Relaxed structures from a DFT study of an O vacancy holding one H in amorphous In-Ga-Zn oxide (In:Ga:Zn = 10:1:1)

They can include metastable forms and reference structures, such as a clean host or a free molecule. Learned potentials proposed many of the starting structures, and made any amorphous part.

A periodic cell (Ga6HIn60O104Zn6, charge +1), relaxed in HSE06:
177
Lattice="13.2396 0 0 0 13.2396 0 0 0 13.2396" pbc="T T T"
In 5.132 2.821 0.01
O 4.401 5.032 0.027
In 11.685 10.594 0.192
O 4.961 7.72 0.313
Zn 8.976 12.113 0.341
In 6.041 9.697 0.382
In 8.466 3.498 0.451
In 0.879 7.984 0.507
O 9.468 1.69 0.623
O 6.884 11.711 0.558
O 6.125 1.086 0.674
O 1.117 3.647 0.727
O 7.995 5.698 0.727
O 11.395 12.559 0.713
In 2.092 11.469 0.838
In 6.015 5.967 1.054
O 2.477 6.695 1.052
O 3.426 2.611 1.196
In 9.328 8.479 1.235
In 11.215 5.355 1.315
O 1.55 0.358 1.353
O 6.502 3.688 1.432
O 7.34 8.522 1.519
O 2.272 9.412 1.466
In 3.035 4.712 1.628
O 3.877 12.425 1.559
O 0.2 11.059 1.706
O 12.072 1.76 1.81
O 9.655 3.999 2.222
O 5.003 9.913 2.241
In 12.866 13.053 2.16
In 3.77 8.042 2.34
O 10.673 9.691 2.3
O 9.017 12.528 2.348
In 7.054 13.228 2.252
O 10.237 6.874 2.418
In 0.221 3.19 2.521
O 0.055 7.793 2.513
In 9.967 1.844 2.614
In 3.126 1.165 2.677
O 4.739 5.925 2.712
O 12.278 4.771 3.062
Ga 4.399 11.476 3.091
Ga 6.497 2.981 3.16
In 1.019 9.682 3.192
O 7.851 1.722 3.253
O 1.881 4.782 3.334
Zn 6.586 8.919 3.27
In 8.811 5.51 3.385
O 4.927 2.156 3.618
In 11.527 8.246 3.621
In 9.547 10.905 3.552
O 1.512 2.119 3.738
O 5.901 12.337 3.794
O 2.812 10.78 3.93
In 0.901 6.501 4.027
O 7.661 7.096 3.991
O 2.289 8.073 4.097
O 4.981 8.178 4.182
O 0.135 12.883 4.179
O 7.04 4.393 4.296
O 7.774 10.078 4.268
O 3.402 0.005 4.394
O 10.879 1.606 4.417
O 12.826 9.752 4.625
In 5.681 6.219 4.666
O 12.243 6.772 5.005
O 10.639 11.811 5.024
In 2.028 3.67 5.134
O 10.219 8.967 5.111
In 11.713 4.738 5.228
O 9.661 4.826 5.231
In 1.805 12.264 5.249
In 12.827 1.299 5.312
In 4.869 1.088 5.394
In 3.531 9.293 5.353
O 13.141 3.306 5.583
In 6.811 11.391 5.623
In 9.874 0.365 5.704
In 8.386 8.17 5.681
O 1.427 5.551 5.944
O 4.33 5.122 5.984
In 8.087 3.7 6.088
In 11.479 10.327 6.181
O 5.078 10.421 6.224
O 8.119 12.812 6.247
O 3.228 2.415 6.317
O 6.271 2.496 6.446
O 6.564 7.147 6.41
O 2.453 10.906 6.71
O 0.965 0.347 6.78
Zn 11.759 7.432 6.827
O 5.588 12.986 6.818
O 9.063 2.045 6.876
O 11.593 0.653 6.999
In 2.968 6.342 7.006
O 7.703 9.722 6.987
O 3.804 8.141 7.076
In 4.737 3.576 7.371
O 11.805 5.5 7.418
O 9.714 7.475 7.422
O 12.686 9.043 7.416
In 7.275 0.901 7.644
In 5.781 8.886 7.55
Zn 1.267 9.969 7.932
In 4.14 11.718 7.889
O 8.023 4.716 7.97
Zn 6.742 6.165 8.042
In 2.109 1.649 8.104
O 10.543 10.715 8.167
Ga 12.912 13.106 8.204
In 9.895 5.579 8.397
In 10.438 1.751 8.515
O 3.695 0.377 8.635
In 0.138 4.781 8.554
In 8.963 9.238 8.586
O 0.304 2.766 8.687
O 5.363 4.968 8.837
O 2.032 5.762 8.806
O 0.088 11.356 8.803
O 3.457 3.048 9.003
O 7.019 7.895 9.013
O 5.295 10.358 9.03
O 8.814 0.485 9.178
O 10.36 3.626 9.239
O 6.479 1.957 9.322
O 2.236 9.098 9.329
In 12.022 9.673 9.416
O 11.594 0.32 9.566
O 0.935 0.51 9.56
H 3.094 11.53 9.716
In 10.092 12.103 10.007
In 6.764 3.904 10.119
O 12.931 7.867 10.067
O 8.422 10.783 10.08
In 4.556 1.377 10.214
In 1.687 7.373 10.248
O 10.266 8.717 10.181
In 3.596 4.71 10.305
Ga 0.1 1.961 10.502
O 12.672 5.013 10.524
O 10.186 5.923 10.458
In 6.42 10.956 10.63
O 4.259 6.78 10.814
In 6.113 7.525 10.816
Ga 10.997 4.19 10.915
In 0.297 12.214 10.901
In 7.889 0.994 11.031
In 3.031 10.158 10.96
O 6.162 13.028 11.025
O 7.105 5.736 11.062
O 11.756 11.105 11.116
O 4.976 3.294 11.221
O 1.508 2.914 11.318
O 11.764 2.568 11.415
In 11.597 7.359 11.53
O 2.19 5.694 11.576
Zn 9.065 9.43 11.562
O 7.841 2.954 11.696
O 7.011 9.129 11.744
O 9.474 13.12 11.857
O 0.077 0.687 12.114
O 3.753 0.922 12.136
In 8.824 6.005 12.067
O 2.358 8.334 12.058
O 4.768 10.742 12.119
O 1.692 11.3 12.092
In 0.566 4.604 12.225
Ga 3.511 6.829 12.608
O 10.243 4.519 12.724
O 9.819 7.661 12.657
In 11.21 1.071 12.812
O 12.503 8.841 12.852
In 1.897 1.685 12.969
In 5.137 12.746 12.97
O 12.621 6.125 13.153
O 9.579 10.299 13.19

A periodic cell (Ga6HIn60O104Zn6, charge +1), relaxed in r2SCAN:
177
Lattice="13.2396 0 0 0 13.2396 0 0 0 13.2396" pbc="T T T"
In 11.785 10.62 0.025
O 4.966 7.855 0.449
Zn 9.097 12.092 0.395
O 9.394 1.683 0.55
In 8.467 3.568 0.48
In 0.821 7.899 0.524
In 6.035 9.812 0.512
O 6.94 11.785 0.548
O 1.11 3.505 0.582
O 6.112 1.128 0.673
In 2.181 11.434 0.672
O 11.379 12.559 0.664
O 8.063 5.816 0.934
O 3.506 2.663 1.06
In 6.066 6.084 1.095
O 2.522 6.664 1.053
O 1.569 0.34 1.218
In 9.346 8.451 1.22
In 11.168 5.571 1.27
O 6.512 3.764 1.425
O 2.298 9.407 1.417
O 0.241 11.053 1.537
In 3.184 4.725 1.608
O 3.894 12.464 1.589
O 12.061 1.766 1.733
O 7.392 8.739 1.657
In 12.907 13.046 2.054
In 7.06 0.027 2.234
O 9.702 4.01 2.22
In 0.225 3.248 2.433
In 3.758 8.076 2.355
O 10.648 9.682 2.389
O 5.031 10.026 2.392
O 9.053 12.61 2.353
O 13.235 7.804 2.507
In 3.123 1.18 2.554
In 9.954 1.855 2.563
O 10.206 6.919 2.638
O 4.75 5.881 2.725
O 12.326 4.862 3.023
Ga 6.466 3.017 3.13
In 0.98 9.676 3.107
O 7.829 1.76 3.246
O 1.897 4.691 3.24
Ga 4.349 11.581 3.2
In 8.756 5.541 3.346
Zn 6.563 8.949 3.39
O 4.881 2.173 3.518
In 9.516 10.952 3.518
O 1.478 2.059 3.667
In 11.508 8.256 3.721
O 2.766 10.697 3.924
O 5.947 12.44 3.895
In 0.88 6.414 3.972
O 2.242 8.024 4.037
O 7.593 7.126 4.067
O 0.068 12.845 4.078
O 4.938 8.14 4.208
O 7.017 4.417 4.26
O 3.412 13.137 4.271
O 10.861 1.645 4.381
O 7.826 10.066 4.389
O 12.852 9.837 4.629
In 5.665 6.182 4.696
In 2.106 3.593 5.079
O 12.302 6.76 5.068
O 10.563 11.81 5.055
In 1.733 12.161 5.119
In 5.015 0.958 5.207
In 12.837 1.313 5.186
In 11.684 4.737 5.2
O 9.625 4.862 5.216
O 10.308 8.808 5.388
In 3.45 9.185 5.365
O 13.163 3.312 5.55
In 9.872 0.421 5.712
In 6.865 11.373 5.737
In 8.329 8.168 5.77
O 1.525 5.476 5.873
In 8.084 3.71 6.047
O 4.38 4.954 5.975
O 3.336 2.225 6.202
O 5.067 10.335 6.209
In 11.488 10.385 6.215
O 6.364 2.398 6.255
O 8.159 12.821 6.374
O 6.455 7.154 6.487
O 0.96 0.26 6.633
O 2.406 10.832 6.653
Zn 11.555 7.472 6.803
O 5.57 12.98 6.844
O 11.619 0.675 6.921
O 9.146 2.117 6.921
In 3.045 6.157 7.061
O 7.608 9.744 7.111
O 3.695 8.067 7.15
In 4.853 3.382 7.377
O 11.578 5.497 7.423
O 12.642 9.053 7.426
O 9.553 7.461 7.551
In 7.335 0.973 7.692
In 5.674 8.843 7.664
In 4.144 11.62 7.683
In 2.295 1.273 7.88
Zn 1.2 9.928 7.87
O 7.79 4.703 7.955
Zn 6.514 6.152 8.124
Ga 12.843 13.138 8.123
O 10.51 10.734 8.233
In 10.592 1.96 8.529
In 9.677 5.565 8.494
In 13.145 4.835 8.586
O 12.708 2.83 8.746
In 8.936 9.213 8.673
O 0.106 11.417 8.724
O 3.36 2.753 8.84
O 5.02 4.996 8.849
O 1.888 5.643 8.798
O 3.544 13.161 8.882
O 6.148 2.152 9.003
O 6.965 7.901 9.084
O 4.98 10.367 9.174
O 8.744 0.64 9.312
O 0.887 0.669 9.358
O 2.151 9.26 9.398
O 11.56 0.351 9.526
O 9.917 3.647 9.494
In 12.047 9.694 9.454
O 12.909 7.787 9.911
In 10.069 12.159 9.943
In 6.595 3.909 10.118
O 8.366 10.8 10.114
In 4.525 1.248 10.179
In 3.21 4.323 10.194
In 1.671 7.389 10.18
O 10.307 8.773 10.305
Ga 13.211 2.007 10.406
O 10.113 6.036 10.506
O 12.553 5.108 10.612
In 6.326 11.097 10.583
In 0.454 12.233 10.764
Ga 10.87 4.229 10.992
In 6.274 7.586 11
O 4.273 7.707 10.958
O 6.151 13.141 10.998
O 1.499 3.024 11.07
O 4.769 3.213 11.142
O 7.035 5.629 11.123
In 3.256 9.795 11.081
O 11.853 11.183 11.072
In 7.98 0.997 11.276
O 11.739 2.628 11.479
O 2.354 5.715 11.48
In 11.653 7.318 11.495
Zn 9.04 9.544 11.562
H 6.553 9.648 11.626
O 7.426 2.883 11.869
O 1.907 11.286 11.859
O 9.54 13.039 11.883
O 0.143 0.723 11.955
O 3.643 0.801 12.049
O 2.141 8.234 12.109
In 0.619 4.654 12.189
In 8.79 6.197 12.152
O 7.895 8.091 12.168
O 4.643 10.823 12.327
Ga 3.541 6.905 12.6
O 10.118 4.5 12.712
O 12.588 8.868 12.688
In 11.245 1.116 12.829
In 1.906 1.716 12.838
In 5.092 12.81 13.01
In 5.274 2.922 13.148
O 4.53 5.18 13.168
O 12.821 6.113 13.225
O 10.366 7.187 13.176
O 9.669 10.256 13.201

A periodic cell (Ga6HIn60O104Zn6, charge +1), relaxed in HSE06:
177
Lattice="13.2396 0 0 0 13.2396 0 0 0 13.2396" pbc="T T T"
In 11.783 10.642 -0.001
Zn 9.052 12.073 0.369
O 1.03 3.444 0.528
In 8.458 3.569 0.466
In 0.812 7.891 0.545
O 4.957 7.862 0.507
In 6.03 9.815 0.515
O 9.402 1.701 0.575
O 6.905 11.79 0.552
O 11.411 12.569 0.64
O 6.031 1.109 0.719
In 2.143 11.452 0.695
O 8.04 5.795 0.874
O 3.475 2.708 1.078
In 6.072 6.098 1.104
O 2.531 6.666 1.078
O 1.56 0.353 1.214
In 9.355 8.451 1.225
In 11.153 5.56 1.252
O 6.513 3.745 1.417
O 2.276 9.422 1.425
O 7.402 8.739 1.636
O 0.231 11.069 1.571
O 3.86 12.457 1.584
In 3.244 4.758 1.668
O 12.046 1.756 1.755
In 12.906 13.06 2.061
In 7.051 0.028 2.233
O 9.67 4.021 2.211
O 9.02 12.568 2.325
In 0.223 3.244 2.398
In 3.753 8.123 2.351
O 10.612 9.656 2.423
O 5.032 10.039 2.392
In 3.123 1.195 2.539
O 0.011 7.805 2.523
In 9.949 1.894 2.575
O 10.21 6.901 2.625
O 4.8 5.843 2.749
O 12.299 4.824 2.986
Ga 6.479 3.022 3.129
In 0.973 9.689 3.12
O 7.829 1.753 3.231
O 1.88 4.701 3.222
Ga 4.346 11.594 3.191
In 8.78 5.534 3.376
Zn 6.58 8.948 3.378
O 4.89 2.185 3.524
In 9.506 10.959 3.511
O 1.48 2.074 3.628
In 11.51 8.237 3.716
O 2.767 10.716 3.937
O 5.939 12.444 3.884
In 0.915 6.435 3.967
O 2.255 8.05 4.038
O 7.622 7.116 4.083
O 0.091 12.854 4.083
O 4.944 8.134 4.181
O 7.043 4.407 4.272
O 3.412 13.167 4.258
O 10.839 1.572 4.373
O 7.834 10.066 4.391
O 12.826 9.814 4.614
In 5.692 6.194 4.707
O 12.333 6.741 5.045
In 2.054 3.571 5.057
O 10.531 11.769 5.08
In 1.76 12.195 5.127
In 5.007 0.981 5.202
In 12.807 1.296 5.187
In 11.708 4.742 5.166
O 9.663 4.812 5.195
O 10.335 8.743 5.412
In 3.476 9.202 5.351
O 13.144 3.292 5.518
In 9.871 0.387 5.737
In 6.868 11.374 5.721
O 1.557 5.464 5.834
In 8.34 8.169 5.784
O 4.434 5.017 6.034
In 8.106 3.703 6.052
O 3.315 2.268 6.202
O 5.083 10.345 6.193
In 11.486 10.349 6.206
O 6.354 2.416 6.288
O 8.128 12.838 6.353
O 6.465 7.181 6.48
O 0.97 0.281 6.633
O 2.427 10.864 6.662
Zn 11.57 7.468 6.793
O 5.556 13.002 6.817
O 11.625 0.661 6.914
O 9.149 2.099 6.923
In 3.026 6.182 7.038
O 3.697 8.079 7.121
O 7.628 9.746 7.101
In 4.843 3.406 7.373
O 11.6 5.516 7.43
O 12.661 9.063 7.434
O 9.546 7.47 7.577
In 5.688 8.858 7.644
In 7.325 0.983 7.683
In 4.171 11.637 7.675
In 2.301 1.279 7.884
O 7.844 4.736 7.894
Zn 1.239 9.952 7.905
Zn 6.534 6.139 8.102
Ga 12.85 13.141 8.124
O 10.52 10.73 8.229
In 10.592 1.961 8.528
In 9.698 5.578 8.502
In 13.132 4.828 8.607
O 12.707 2.829 8.742
In 8.946 9.228 8.668
O 0.117 11.423 8.742
O 3.381 2.747 8.839
O 1.877 5.653 8.778
O 5.056 4.962 8.881
O 3.558 13.176 8.866
O 6.172 2.12 9.056
O 6.935 7.902 9.067
O 5.057 10.399 9.114
O 8.739 0.624 9.289
O 0.885 0.676 9.35
O 2.191 9.24 9.431
In 12.041 9.698 9.442
O 11.545 0.342 9.501
O 9.953 3.661 9.474
In 10.067 12.16 9.944
O 12.918 7.817 9.957
O 8.374 10.801 10.103
In 4.524 1.232 10.191
In 6.544 3.882 10.166
In 3.197 4.298 10.193
In 1.665 7.378 10.187
O 10.313 8.781 10.302
Ga 13.204 2.013 10.405
O 10.142 6.037 10.514
O 12.57 5.086 10.621
In 6.329 11.078 10.585
In 0.444 12.242 10.765
Ga 10.879 4.224 10.995
In 6.273 7.545 10.964
O 4.292 7.734 11.032
O 6.137 13.116 11.01
O 1.493 3.032 11.055
O 7.073 5.615 11.063
O 11.854 11.185 11.06
In 7.955 0.985 11.217
O 4.741 3.196 11.18
In 3.205 9.776 11.161
O 11.703 2.593 11.458
O 2.37 5.709 11.462
In 11.645 7.349 11.514
Zn 9.03 9.537 11.559
H 6.629 9.714 11.705
O 0.144 0.727 11.934
O 7.417 2.846 11.877
O 1.863 11.281 11.891
O 9.508 13.051 11.876
O 3.629 0.796 12.054
In 8.793 6.196 12.131
O 7.875 8.072 12.115
O 2.118 8.196 12.127
In 0.638 4.671 12.192
O 4.623 10.809 12.32
Ga 3.546 6.894 12.629
O 10.118 4.498 12.71
O 12.57 8.873 12.742
In 11.22 1.126 12.843
In 1.885 1.708 12.822
In 5.069 12.791 13.01
In 5.249 2.902 13.181
O 4.538 5.202 13.188
O 12.818 6.117 13.222
O 10.348 7.188 13.173
O 9.679 10.249 13.199

A periodic cell (Ga6HIn60O104Zn6, charge +1), relaxed in r2SCAN:
177
Lattice="13.2396 0 0 0 13.2396 0 0 0 13.2396" pbc="T T T"
In 11.716 10.666 0.042
Zn 8.852 12.116 0.248
O 4.886 7.807 0.403
O 9.412 1.714 0.537
In 8.417 3.528 0.464
In 0.754 7.911 0.547
In 6.052 9.73 0.468
O 6.205 1.115 0.564
O 1.103 3.586 0.625
In 2.139 11.442 0.725
O 11.431 12.591 0.7
O 8.006 5.753 0.817
O 6.781 11.734 0.837
O 3.462 2.647 1.129
In 6.011 6.054 1.058
O 2.433 6.656 1.075
O 1.553 0.354 1.262
In 11.184 5.325 1.339
In 9.347 8.495 1.257
O 6.46 3.737 1.415
O 2.288 9.399 1.434
In 3.109 4.721 1.615
O 7.335 8.501 1.566
O 0.231 11.037 1.582
O 3.889 12.435 1.576
O 12.072 1.776 1.752
In 12.902 13.039 2.106
O 9.651 3.972 2.224
In 7.014 0.055 2.286
O 9.054 12.688 2.273
O 10.242 6.874 2.444
In 3.751 8.06 2.363
O 10.647 9.676 2.4
O 5.021 9.95 2.364
In 0.256 3.198 2.484
In 3.115 1.149 2.596
In 9.944 1.765 2.552
O 0.031 7.767 2.553
O 4.718 5.893 2.715
Ga 6.455 3.02 3.133
O 12.293 4.757 3.075
In 1.009 9.666 3.135
Ga 4.376 11.526 3.169
O 7.824 1.77 3.258
O 1.884 4.688 3.303
In 8.772 5.529 3.337
Zn 6.587 8.922 3.333
In 9.522 11.036 3.439
O 4.917 2.095 3.505
O 1.493 2.045 3.734
In 11.523 8.221 3.685
O 2.803 10.681 3.943
O 5.93 12.399 3.929
O 7.644 7.12 4.018
In 0.925 6.424 4.059
O 2.276 8.024 4.08
O 0.099 12.82 4.119
O 7.015 4.426 4.243
O 4.975 8.133 4.219
O 7.855 10.073 4.284
O 3.42 13.125 4.286
O 10.879 1.626 4.376
O 12.856 9.8 4.62
In 5.665 6.17 4.677
O 12.294 6.717 5.045
O 10.572 11.807 5.011
In 2.122 3.595 5.14
In 5.025 0.921 5.23
In 12.857 1.297 5.215
In 11.687 4.69 5.233
O 9.624 4.86 5.213
In 1.778 12.149 5.159
O 10.347 8.762 5.359
In 3.501 9.181 5.395
O 13.183 3.295 5.619
In 9.89 0.406 5.721
In 8.376 8.123 5.727
In 6.901 11.341 5.699
In 8.084 3.679 6.031
O 4.396 4.925 5.976
O 1.554 5.479 5.958
O 3.357 2.205 6.227
O 6.376 2.381 6.225
O 5.114 10.333 6.241
In 11.511 10.374 6.172
O 8.147 12.831 6.321
O 6.506 7.119 6.435
O 0.969 0.243 6.659
O 2.474 10.825 6.685
Zn 11.59 7.467 6.783
O 11.629 0.659 6.935
O 9.161 2.106 6.915
O 5.586 12.973 6.885
O 7.673 9.703 7.024
In 3.119 6.133 7.131
O 3.768 8.048 7.173
In 4.868 3.353 7.399
O 11.609 5.478 7.41
O 12.691 9.036 7.409
O 9.592 7.435 7.515
In 5.754 8.83 7.641
In 7.323 0.953 7.697
In 4.227 11.585 7.778
In 2.308 1.253 7.896
Zn 1.231 9.934 7.866
O 7.813 4.667 7.961
Zn 6.53 6.108 8.056
O 10.595 10.765 8.149
Ga 12.858 13.132 8.146
In 10.582 1.935 8.532
In 9.704 5.538 8.452
In 13.188 4.809 8.559
In 9.016 9.233 8.588
O 0.15 11.421 8.748
O 12.725 2.819 8.77
O 5.018 5.024 8.838
O 1.91 5.65 8.838
O 6.111 2.209 8.944
O 3.327 2.767 8.865
O 3.529 13.136 8.907
O 7.006 7.818 9.031
O 5.16 10.325 9.23
O 8.724 0.633 9.302
O 0.904 0.667 9.386
O 2.174 9.294 9.412
In 12.083 9.723 9.422
O 11.577 0.358 9.54
O 9.964 3.636 9.492
In 10.084 12.169 9.943
O 12.927 7.862 9.997
O 8.464 10.771 9.951
In 6.582 3.928 10.119
In 4.497 1.272 10.184
In 1.682 7.413 10.201
O 10.326 8.797 10.222
In 3.167 4.327 10.251
Ga 13.236 2.012 10.425
O 10.063 6.013 10.476
O 12.543 5.163 10.562
In 6.517 11.074 10.69
In 0.496 12.229 10.789
O 4.109 7.646 10.904
In 6.105 7.617 10.855
O 6.034 13.228 10.916
Ga 10.899 4.242 10.98
O 1.5 3.041 11.118
O 4.779 3.253 11.145
In 3.273 9.805 11.098
O 11.901 11.168 11.093
O 6.909 5.728 11.177
In 7.929 0.921 11.298
O 2.257 5.719 11.53
In 11.553 7.365 11.472
O 11.851 2.732 11.581
Zn 9.074 9.469 11.582
O 7.52 2.921 11.776
O 7.076 9.166 11.815
O 9.695 13.172 11.842
O 1.995 11.337 11.897
O 0.158 0.727 11.967
H 7.667 11.951 11.993
O 3.671 0.892 12.132
In 8.71 6.075 12.085
O 2.077 8.277 12.149
In 0.51 4.654 12.2
O 4.825 10.77 12.186
Ga 3.447 6.89 12.629
O 10.129 4.567 12.728
O 9.77 7.699 12.653
In 11.268 1.121 12.824
In 1.886 1.738 12.888
O 12.383 8.806 12.868
In 5.112 12.776 12.984
In 5.187 2.862 13.16
O 4.439 5.14 13.183
O 12.593 6.12 13.202
O 9.593 10.342 13.224

A periodic cell (Ga6HIn60O104Zn6, charge +1), relaxed in HSE06:
177
Lattice="13.2396 0 0 0 13.2396 0 0 0 13.2396" pbc="T T T"
In 11.717 10.675 0.011
Zn 8.825 12.086 0.248
In 8.409 3.529 0.456
O 4.886 7.805 0.454
In 6.055 9.729 0.458
O 6.137 1.101 0.61
O 9.418 1.729 0.559
O 1.053 3.542 0.592
In 0.75 7.91 0.567
In 2.12 11.456 0.744
O 11.472 12.59 0.671
O 7.978 5.744 0.767
O 6.765 11.737 0.818
O 3.436 2.677 1.146
In 6.008 6.046 1.07
O 2.437 6.653 1.092
In 9.355 8.49 1.248
O 1.55 0.365 1.262
In 11.173 5.318 1.327
O 6.46 3.723 1.408
O 2.278 9.41 1.443
O 7.357 8.537 1.562
O 0.237 11.051 1.613
O 3.867 12.432 1.572
In 3.147 4.742 1.663
O 12.059 1.758 1.774
In 12.907 13.046 2.108
O 9.624 3.983 2.213
In 7.012 0.045 2.28
O 9.034 12.654 2.263
O 10.245 6.862 2.43
In 3.756 8.093 2.359
O 10.613 9.651 2.427
O 5.024 9.961 2.355
In 0.247 3.188 2.457
In 3.115 1.159 2.587
In 9.936 1.793 2.563
O 0.047 7.772 2.563
O 4.748 5.863 2.737
O 12.263 4.715 3.044
Ga 6.466 3.022 3.133
In 1.012 9.679 3.147
O 7.82 1.76 3.239
Ga 4.38 11.534 3.155
O 1.863 4.694 3.29
Zn 6.601 8.93 3.326
In 8.797 5.523 3.364
In 9.518 11.033 3.44
O 4.918 2.117 3.513
O 1.49 2.056 3.7
In 11.53 8.208 3.676
O 5.922 12.406 3.915
O 7.673 7.112 4.032
O 2.81 10.703 3.955
In 0.961 6.446 4.052
O 2.291 8.05 4.078
O 0.119 12.828 4.122
O 7.039 4.419 4.248
O 4.981 8.128 4.195
O 7.858 10.083 4.291
O 3.419 13.159 4.282
O 10.854 1.554 4.372
O 12.839 9.781 4.604
In 5.695 6.183 4.688
O 12.329 6.704 5.022
O 10.547 11.769 5.035
In 2.067 3.568 5.121
In 5.017 0.951 5.226
In 12.825 1.277 5.215
In 11.712 4.7 5.21
O 9.661 4.815 5.192
In 1.803 12.181 5.167
O 10.37 8.712 5.369
In 3.529 9.199 5.381
O 13.162 3.273 5.587
In 9.886 0.37 5.746
In 8.386 8.127 5.739
In 6.905 11.346 5.688
O 1.593 5.466 5.913
In 8.104 3.675 6.033
O 4.475 4.992 6.057
O 3.337 2.255 6.236
O 6.372 2.4 6.245
O 5.13 10.346 6.229
In 11.514 10.34 6.163
O 8.123 12.84 6.321
O 6.518 7.153 6.427
O 0.974 0.263 6.661
O 2.494 10.856 6.691
Zn 11.612 7.464 6.773
O 11.632 0.646 6.931
O 9.162 2.089 6.914
O 5.571 13.005 6.863
O 7.694 9.707 7.018
In 3.102 6.159 7.105
O 3.77 8.062 7.145
In 4.873 3.369 7.416
O 11.636 5.494 7.413
O 12.714 9.043 7.415
O 9.598 7.447 7.533
In 5.77 8.848 7.625
In 7.312 0.972 7.687
In 4.251 11.611 7.767
In 2.307 1.264 7.902
O 7.866 4.709 7.887
Zn 1.271 9.957 7.899
Zn 6.538 6.098 8.034
O 10.613 10.753 8.137
Ga 12.859 13.131 8.15
In 10.577 1.935 8.53
In 9.724 5.553 8.453
In 13.173 4.806 8.591
In 9.04 9.251 8.575
O 12.73 2.819 8.766
O 1.902 5.659 8.818
O 0.159 11.424 8.767
O 3.337 2.764 8.874
O 5.058 4.994 8.89
O 3.541 13.159 8.889
O 6.115 2.212 8.97
O 6.966 7.813 9.016
O 5.224 10.368 9.171
O 8.71 0.626 9.286
O 0.893 0.67 9.382
O 2.205 9.275 9.445
In 12.083 9.722 9.412
O 11.551 0.345 9.516
O 9.997 3.652 9.464
O 8.479 10.763 9.939
In 10.073 12.168 9.95
O 12.934 7.876 10.032
In 4.488 1.265 10.198
In 6.524 3.919 10.179
In 3.153 4.308 10.25
In 1.678 7.405 10.21
O 10.335 8.802 10.219
Ga 13.225 2.016 10.427
O 10.091 6.01 10.48
O 12.558 5.133 10.584
In 6.515 11.059 10.678
In 6.104 7.604 10.836
In 0.486 12.238 10.794
O 6.019 0 10.936
Ga 10.903 4.232 10.98
O 4.122 7.667 10.968
O 1.484 3.049 11.115
O 6.94 5.735 11.143
O 11.899 11.171 11.08
In 7.911 0.921 11.248
O 4.745 3.235 11.19
In 3.227 9.784 11.172
O 11.793 2.678 11.546
O 2.274 5.715 11.513
In 11.547 7.391 11.486
Zn 9.061 9.47 11.573
O 7.521 2.902 11.776
O 7.06 9.147 11.805
O 9.645 13.169 11.846
O 1.95 11.322 11.926
H 7.625 11.892 11.949
O 0.157 0.73 11.953
O 3.644 0.875 12.136
In 8.724 6.068 12.07
In 0.536 4.678 12.212
O 2.056 8.243 12.168
O 4.805 10.758 12.18
O 9.764 7.692 12.649
O 10.128 4.561 12.726
Ga 3.454 6.879 12.653
In 11.232 1.112 12.827
In 1.865 1.732 12.879
O 12.381 8.811 12.899
In 5.102 12.765 12.978
In 5.16 2.843 13.198
O 4.436 5.152 13.205
O 12.593 6.12 13.205
O 9.611 10.334 13.215
